Relaxed structures from a DFT study of Si on As's site at the coherent twin boundary on (111) in InAs (F-43m)

They can include metastable forms and reference structures, such as a clean host or a free molecule. Learned potentials proposed many of the starting structures, and made any amorphous part.

A guest at one site (As119In120Si, charge -1), relaxed in r2SCAN:
240
Lattice="12.9594 -7.4821 0 0 14.9643 0 0 0 35.287" pbc="T T T"
As 6.481 -3.74 2.638
As 10.801 -3.74 2.638
As 0.002 0.001 2.637
As 4.321 0.001 2.638
As 8.641 0.001 2.636
As 2.161 3.742 2.638
As 6.482 3.742 2.638
As 10.801 3.742 2.638
As 0.002 7.482 2.638
As 4.321 7.483 2.636
As 8.641 7.483 2.638
As 2.162 11.224 2.638
In 8.641 -4.987 3.523
In 2.161 -1.246 3.523
In 6.482 -1.245 3.523
In 10.8 -1.246 3.523
In 0.002 2.495 3.523
In 4.322 2.495 3.522
In 8.642 2.494 3.523
In 2.163 6.236 3.523
In 6.481 6.237 3.523
In 10.802 6.236 3.523
In 0.002 9.977 3.522
In 4.321 9.976 3.523
As 8.641 -4.987 6.163
As 2.162 -1.246 6.164
As 6.484 -1.245 6.163
As 10.8 -1.245 6.163
As 0.002 2.495 6.164
As 4.322 2.495 6.163
As 8.641 2.493 6.163
As 2.163 6.238 6.163
As 6.48 6.237 6.163
As 10.801 6.236 6.164
As 0.002 9.977 6.163
As 4.322 9.975 6.163
In 10.801 -6.234 7.057
In 4.324 -2.494 7.052
In 8.642 -2.494 7.058
In 2.163 1.249 7.057
In 6.481 1.248 7.058
In 10.802 1.249 7.058
In 0.002 4.992 7.052
In 4.322 4.989 7.058
In 8.64 4.988 7.052
In 2.162 8.731 7.058
In 6.483 8.73 7.058
In 0.002 12.471 7.057
As 10.803 -6.236 9.705
As 4.325 -2.496 9.699
As 8.643 -2.495 9.708
As 2.159 1.246 9.704
As 6.478 1.246 9.708
As 10.801 1.25 9.708
As 0.001 4.993 9.699
As 4.319 4.987 9.708
As 8.637 4.986 9.699
As 2.161 8.733 9.708
As 6.483 8.728 9.708
As 0.001 12.473 9.704
In 8.644 -4.99 10.597
In 2.166 -1.25 10.592
In 6.481 -1.249 10.593
In 10.802 -1.245 10.593
In 0.001 2.501 10.592
In 4.316 2.492 10.597
In 8.638 2.495 10.593
In 2.159 6.237 10.593
In 6.48 6.233 10.593
In 10.795 6.232 10.592
In 0.001 9.981 10.597
In 4.323 9.977 10.593
As 8.649 -4.993 13.236
As 2.148 -1.239 13.221
As 6.478 -1.248 13.232
As 10.802 -1.248 13.233
As 0.001 2.479 13.221
As 4.312 2.489 13.236
As 8.64 2.496 13.233
As 2.159 6.235 13.232
As 6.482 6.234 13.233
As 10.812 6.242 13.22
As 0 9.986 13.236
As 4.32 9.978 13.233
In 6.487 -3.745 14.112
In 10.815 -3.746 14.121
In 4.309 -0.011 14.122
In 8.64 0 14.111
In 2.145 3.737 14.121
In 6.473 3.737 14.112
In 10.796 3.756 14.122
In 0 7.49 14.112
In 4.32 7.482 14.111
In 8.651 7.471 14.122
In 2.164 11.239 14.121
In -0.001 -0.001 14.197
As 10.786 -3.751 16.764
As 6.475 -3.739 16.757
Si -0.001 -0.001 16.754
As 4.318 0.014 16.765
As 8.64 -0.001 16.754
As 2.171 3.732 16.764
As 6.482 3.743 16.756
As 10.812 3.734 16.765
As 0 7.477 16.757
As 4.319 7.482 16.755
As 8.641 7.496 16.765
As 2.145 11.218 16.764
In 10.87 -6.277 17.602
In 8.639 -2.494 17.626
In 12.958 -2.509 17.616
In 2.089 1.206 17.601
In 6.479 1.245 17.625
In 10.798 1.246 17.625
In 4.317 4.988 17.625
In 8.65 4.994 17.615
In 12.957 5.069 17.603
In 2.159 8.73 17.626
In 6.479 8.727 17.625
In 4.307 12.476 17.616
As 8.635 -2.495 20.278
As 12.958 -2.504 20.271
As 6.48 1.25 20.277
As 10.8 1.243 20.277
As 2.17 1.253 20.267
As 4.322 4.987 20.277
As 8.646 4.991 20.271
As 2.156 8.725 20.277
As 6.476 8.732 20.277
As 10.786 8.735 20.268
As -0.001 12.455 20.268
As 4.311 12.474 20.271
In 12.957 -5.006 21.143
In 10.8 -1.253 21.148
In 6.472 -1.248 21.147
In 8.641 2.497 21.148
In 2.156 6.229 21.148
In 6.484 6.235 21.148
In 10.812 6.242 21.144
In 4.315 9.979 21.148
In 2.144 13.725 21.143
In 4.315 2.491 21.156
In 12.957 2.495 21.157
In 8.64 9.974 21.157
As 12.958 -4.989 23.798
As 10.798 -1.25 23.8
As 6.476 -1.247 23.8
As 4.323 2.496 23.807
As 8.64 2.494 23.8
As 12.958 2.487 23.807
As 2.158 6.232 23.8
As 6.48 6.235 23.8
As 10.798 6.235 23.799
As 4.316 9.976 23.8
As 8.633 9.978 23.807
As 2.158 13.717 23.798
In 10.798 -3.745 24.683
In 4.315 0 24.683
In 8.637 -0.001 24.681
In 12.958 -0.006 24.687
In 2.157 3.738 24.683
In 6.481 3.742 24.687
In 10.799 3.742 24.684
In 4.318 7.481 24.681
In 8.64 7.482 24.684
In 12.957 7.481 24.683
In 2.156 11.224 24.683
In 6.474 11.224 24.687
As 6.477 -3.74 27.346
As 10.799 -3.742 27.344
As -0.001 0 27.343
As 4.319 0 27.343
As 8.639 0 27.342
As 2.159 3.74 27.343
As 6.481 3.742 27.346
As 10.799 3.741 27.344
As -0.001 7.48 27.346
As 4.319 7.482 27.342
As 8.639 7.482 27.344
As 2.159 11.223 27.343
In 8.639 -4.988 28.221
In 2.159 -1.247 28.222
In 6.479 -1.246 28.223
In 10.798 -1.248 28.223
In 0 2.494 28.222
In 4.32 2.494 28.221
In 8.641 2.494 28.223
In 2.161 6.234 28.223
In 6.48 6.236 28.223
In 10.8 6.235 28.222
In 0 9.975 28.221
In 4.318 9.976 28.223
As 8.639 -4.988 30.869
As 2.16 -1.247 30.87
As 6.48 -1.247 30.87
As 10.799 -1.247 30.87
As 0 2.494 30.87
As 4.32 2.494 30.869
As 8.64 2.494 30.87
As 2.16 6.235 30.87
As 6.479 6.236 30.87
As 10.8 6.235 30.87
As 0 9.976 30.869
As 4.319 9.976 30.87
In 10.799 -6.235 31.751
In 4.32 -2.494 31.75
In 8.64 -2.494 31.751
In 2.161 1.247 31.75
In 6.48 1.248 31.751
In 10.8 1.247 31.751
In 0 4.988 31.75
In 4.32 4.988 31.751
In 8.64 4.988 31.75
In 2.16 8.729 31.751
In 6.48 8.73 31.751
In 0 12.47 31.751
As 10.8 -6.234 34.397
As 4.32 -2.493 34.397
As 8.64 -2.494 34.397
As 2.161 1.248 34.397
As 6.48 1.248 34.397
As 10.801 1.248 34.397
As 0.001 4.988 34.397
As 4.321 4.988 34.397
As 8.641 4.989 34.397
As 2.16 8.73 34.397
As 6.481 8.73 34.397
As 0.001 12.47 34.397
In 6.48 -3.74 35.281
In 10.801 -3.74 35.281
In 0.001 0.001 35.28
In 4.321 0.001 35.281
In 8.641 0.001 35.279
In 2.161 3.742 35.281
In 6.481 3.742 35.281
In 10.801 3.742 35.281
In 0.001 7.482 35.281
In 4.321 7.483 35.279
In 8.641 7.483 35.281
In 2.161 11.224 35.281
